Relaxed structures: Pnnm CrB4(101) on Pnma BaCO3(101)

2 cells of CrB4(101) on 1 of BaCO3(101), with [010] along [010]; the film is strained by −0.9% and −2.4% in the plane and +1.0% along its normal. The learned potential PET-MAD placed the film on the substrate, for up to three pairs of terminations. DFT then relaxed up to 6 Å on each side of the interface, with the rest of the substrate held and the rest of the film rigid, and the same atoms of each slab alone.

The interface (80 B, 16 Ba, 16 C, 20 Cr and 48 O atoms), relaxed in r2SCAN+rVV10:
180
Lattice="5.3228 0 0 0 10.9029 0 0 0 46.08" pbc="T T F"
O 2.86 10.708 6.952
O 5.108 10.702 6.963
C 3.984 0.339 7.252
Ba 1.323 2.091 7.317
O 0.213 4.519 7.768
O 2.439 4.506 7.783
O 3.985 1.497 7.864
C 1.327 5.086 8.042
Ba 1.328 8.829 8.058
O 1.331 6.248 8.641
O 3.989 8.286 8.905
Ba 3.989 5.659 9.667
C 3.989 9.294 9.701
O 1.33 2.111 9.937
O 2.875 9.822 10.081
O 5.105 9.817 10.086
Ba 3.992 1.452 10.645
C 1.33 3.216 10.613
O 2.446 3.745 10.97
O 0.215 3.75 10.964
O 2.871 7.011 11.985
O 5.113 7.011 11.985
Ba 1.331 9.323 12.308
C 3.992 7.542 12.357
O 0.21 0.952 12.849
O 2.452 0.952 12.849
O 3.992 8.628 13.061
C 1.331 1.482 13.222
Ba 1.331 5.095 13.168
O 1.331 2.512 14.006
O 3.992 4.622 14.077
Ba 3.992 2.038 14.915
C 3.992 5.652 14.861
O 1.331 9.408 15.022
O 2.871 6.181 15.234
O 5.113 6.181 15.234
C 1.331 10.495 15.726
Ba 3.992 8.714 15.775
O 0.21 0.122 16.099
O 2.452 0.122 16.099
O 2.871 3.404 17.115
O 5.113 3.404 17.115
Ba 1.331 5.716 17.438
C 3.992 3.935 17.487
O 0.21 8.248 17.979
O 2.452 8.248 17.979
O 3.992 5.021 18.191
Ba 1.331 1.488 18.298
C 1.331 8.778 18.352
O 1.331 9.807 19.137
O 3.992 1.014 19.207
C 3.992 2.044 19.991
Ba 3.992 9.334 20.045
O 1.331 5.801 20.152
O 2.871 2.574 20.364
O 5.113 2.574 20.364
Ba 3.992 5.106 20.905
C 1.331 6.887 20.856
O 0.214 7.409 21.228
O 2.449 7.408 21.226
O 2.88 10.702 22.217
O 5.115 10.719 22.185
C 3.998 0.343 22.549
Ba 1.332 2.117 22.528
O 3.997 1.455 23.215
O 0.195 4.67 23.212
O 2.439 4.665 23.225
Ba 1.339 8.728 23.487
C 1.314 5.147 23.635
O 3.988 8.194 24.448
O 1.314 6.093 24.52
C 3.993 9.38 25
O 1.283 2.482 25.223
O 5.107 9.983 25.187
O 2.883 9.946 25.297
Ba 3.967 5.764 25.369
Ba 4.012 1.364 25.877
C 1.401 3.248 26.211
O 0.282 3.77 26.729
O 2.505 3.543 26.761
B 0.296 4.055 28.229
B 1.076 6.756 28.417
B 1.097 1.303 28.471
B 0.305 9.513 28.493
B 2.687 6.504 28.617
B 2.698 1.046 28.707
B 4.043 9.247 28.717
B 4.104 3.82 28.903
Cr 4.701 0.367 29.037
Cr 2.06 3.127 29.013
Cr 4.675 5.853 29.037
Cr 2.025 8.556 29.024
B 0.089 2.464 29.25
B 1.307 5.171 29.209
B 0.063 7.902 29.233
B 1.341 10.628 29.276
B 3.75 2.191 29.447
B 3.729 7.639 29.411
B 2.964 4.948 29.451
B 2.984 10.362 29.454
B 0.34 0.026 30.84
B 1.054 2.762 30.81
B 0.346 5.472 30.805
B 1.055 8.201 30.807
B 2.719 2.466 31.01
B 3.995 5.183 31.014
B 2.722 7.917 30.993
B 3.998 10.641 31.026
Cr 4.696 1.828 31.402
Cr 2.019 4.546 31.416
Cr 4.69 7.266 31.409
Cr 2.027 9.998 31.422
B 1.337 1.185 31.777
B 0.059 3.911 31.786
B 1.329 6.627 31.773
B 0.06 9.354 31.78
B 2.997 0.908 31.948
B 2.993 6.359 31.943
B 3.719 9.075 31.947
B 3.716 3.637 31.951
B 0.338 1.48 33.264
B 1.056 4.203 33.264
B 0.338 6.931 33.264
B 1.056 9.654 33.264
B 3.995 1.189 33.441
B 2.722 3.915 33.442
B 3.995 6.64 33.441
B 2.722 9.367 33.442
Cr 2.027 0.548 33.837
Cr 4.688 3.272 33.837
Cr 2.027 5.999 33.837
Cr 4.688 8.724 33.837
B 1.334 2.628 34.233
B 0.058 5.353 34.232
B 1.334 8.08 34.233
B 0.058 10.805 34.232
B 2.999 2.338 34.41
B 3.718 5.067 34.409
B 2.999 7.79 34.41
B 3.718 10.518 34.409
B 1.065 0.181 35.71
B 0.328 2.906 35.709
B 1.065 5.633 35.71
B 0.328 8.358 35.709
B 3.989 2.634 35.878
B 2.726 5.359 35.879
B 3.989 8.085 35.878
B 2.726 10.811 35.879
Cr 2.028 1.998 36.256
Cr 4.687 4.723 36.256
Cr 2.028 7.45 36.256
Cr 4.687 10.175 36.256
B 0.061 1.349 36.668
B 1.333 4.074 36.666
B 0.061 6.8 36.668
B 1.333 9.525 36.666
B 3.719 1.056 36.851
B 2.997 3.78 36.851
B 3.719 6.507 36.851
B 2.997 9.231 36.851
B 1.077 1.596 38.228
B 0.322 4.322 38.226
B 1.077 7.047 38.228
B 0.322 9.773 38.226
B 2.733 1.317 38.421
B 3.987 4.045 38.422
B 2.733 6.769 38.421
B 3.987 9.496 38.422
Cr 4.69 0.675 38.617
Cr 2.031 3.4 38.619
Cr 4.69 6.126 38.617
Cr 2.031 8.851 38.619
B 1.361 -0.001 38.955
B 0.035 2.724 38.95
B 1.361 5.451 38.955
B 0.035 8.175 38.95
B 3.761 2.454 39.134
B 2.959 5.18 39.136
B 3.761 7.906 39.134
B 2.959 10.632 39.136

The strained slab of Pnnm CrB4(101) alone (80 B and 20 Cr atoms), relaxed in r2SCAN+rVV10:
100
Lattice="5.3228 0 0 0 10.9029 0 0 0 24" pbc="T T F"
B 1.09 1.327 6.639
B 0.302 4.053 6.639
B 1.09 6.778 6.639
B 0.302 9.504 6.639
B 2.673 1.058 6.86
B 4.042 3.783 6.86
B 2.673 6.509 6.86
B 4.042 9.235 6.86
Cr 4.692 0.365 7.196
Cr 2.022 3.09 7.196
Cr 4.692 5.816 7.196
Cr 2.022 8.542 7.196
B 0.058 2.454 7.402
B 1.334 5.18 7.402
B 0.058 7.906 7.402
B 1.334 10.631 7.402
B 3.734 2.184 7.589
B 2.981 4.91 7.589
B 3.734 7.636 7.589
B 2.981 10.361 7.589
B 0.338 0.03 8.987
B 1.054 2.756 8.987
B 0.338 5.481 8.987
B 1.054 8.207 8.987
B 2.721 2.468 9.174
B 3.994 5.194 9.174
B 2.721 7.92 9.174
B 3.994 10.645 9.174
Cr 4.691 1.824 9.582
Cr 2.024 4.55 9.582
Cr 4.691 7.276 9.582
Cr 2.024 10.001 9.582
B 1.333 1.185 9.942
B 0.059 3.91 9.942
B 1.333 6.636 9.942
B 0.059 9.362 9.942
B 2.995 0.909 10.108
B 3.719 3.634 10.109
B 2.995 6.36 10.108
B 3.719 9.086 10.108
B 0.338 1.482 11.429
B 1.056 4.205 11.428
B 0.338 6.933 11.429
B 1.056 9.656 11.428
B 3.995 1.191 11.605
B 2.721 3.917 11.607
B 3.995 6.642 11.605
B 2.721 9.368 11.607
Cr 2.026 0.549 12.001
Cr 4.687 3.274 12.001
Cr 2.026 6.001 12.001
Cr 4.687 8.726 12.001
B 1.334 2.63 12.397
B 0.058 5.355 12.397
B 1.334 8.082 12.397
B 0.058 10.806 12.397
B 2.998 2.34 12.574
B 3.718 5.068 12.574
B 2.998 7.791 12.574
B 3.718 10.52 12.574
B 1.064 0.183 13.874
B 0.328 2.908 13.874
B 1.064 5.634 13.874
B 0.328 8.359 13.874
B 3.988 2.636 14.043
B 2.726 5.361 14.044
B 3.988 8.087 14.043
B 2.726 10.812 14.044
Cr 2.028 2 14.421
Cr 4.686 4.725 14.421
Cr 2.028 7.451 14.421
Cr 4.686 10.176 14.421
B 0.06 1.35 14.833
B 1.332 4.075 14.831
B 0.06 6.802 14.833
B 1.332 9.527 14.831
B 3.719 1.057 15.015
B 2.996 3.782 15.016
B 3.719 6.509 15.015
B 2.996 9.233 15.016
B 1.076 1.598 16.393
B 0.321 4.323 16.39
B 1.076 7.049 16.393
B 0.321 9.775 16.39
B 2.733 1.319 16.585
B 3.986 4.047 16.587
B 2.733 6.771 16.585
B 3.986 9.498 16.587
Cr 4.69 0.676 16.782
Cr 2.031 3.401 16.784
Cr 4.69 6.128 16.782
Cr 2.031 8.853 16.784
B 1.361 0.001 17.119
B 0.035 2.725 17.115
B 1.361 5.452 17.119
B 0.035 8.177 17.115
B 3.761 2.456 17.298
B 2.959 5.182 17.3
B 3.761 7.907 17.298
B 2.959 10.633 17.3
